Relaxed point defects in TeHgCd4Se4 (I-4)

Each is one defect in a periodic cell, named by the atoms that it adds and removes. Nearby atoms may have rearranged, and its site needn't be the most stable one. Unless it was free, the lattice is the bulk crystal's, which may come from another functional.

One Cd vacancy (Cd23Hg6Se24Te6), relaxed in r2SCAN+rVV10:
59
Lattice="4.8932 4.8932 9.2921 0 0 18.5841 9.7865 -9.7865 0" pbc="T T T"
Te 0.574 -0.092 0.641
Cd 3.725 -2.819 1.305
Se 2.331 -0.801 2.424
Te 4.823 -4.801 3.019
Cd 8.827 -7.684 4.513
Cd 6.923 -3.865 4.626
Se 7.824 -5.842 6.149
Se 5.807 -1.937 6.111
Se 3.905 2.112 6.36
Cd 3.814 -2.853 7.622
Cd 7.761 -1.18 7.746
Hg 9.731 -4.953 7.776
Cd 1.989 0.954 7.831
Se 6.773 0.782 9.21
Se 10.883 -6.806 9.31
Se 8.79 -3.012 9.334
Se 2.916 -1.025 9.291
Cd 8.838 -7.735 10.734
Cd 10.792 -2 10.743
Cd 6.874 -3.919 10.947
Hg 4.861 -0.026 10.867
Cd 12.786 -5.96 10.98
Se 11.759 -3.897 12.344
Se 7.879 -5.895 12.39
Se 5.867 -1.97 12.419
Se 3.756 1.781 12.464
Cd 5.83 2.871 13.656
Hg 9.865 -4.9 13.901
Cd 3.874 -2.859 13.895
Cd 7.792 -1.079 14.007
Cd 1.913 0.866 14.155
Se 6.847 1.033 15.315
Te 4.888 4.873 15.426
Se 10.832 -6.826 15.544
Se 8.797 -3.008 15.504
Se 2.987 -1.037 15.592
Cd 8.6 -7.35 16.733
Cd 10.798 -2.035 16.93
Hg 4.933 0.358 17.004
Cd 12.778 -5.972 17.23
Cd 6.9 -3.835 17.212
Se 11.784 -3.882 18.549
Se 5.794 -1.848 18.534
Te 9.742 0.002 18.553
Se 7.916 -5.814 18.684
Se 3.727 1.827 18.735
Cd 5.783 2.832 19.96
Cd 7.716 -1.119 20.175
Hg 10.076 -4.982 20.299
Se 10.864 -7.049 21.604
Se 6.873 0.985 21.61
Te 14.646 -4.921 21.673
Se 8.863 -2.979 21.66
Cd 12.547 -5.93 23.225
Cd 10.832 -2.054 23.158
Hg 5.325 0.431 23.6
Se 11.738 -3.95 24.823
Te 9.81 -0.029 24.804
Cd 5.959 2.917 26.466
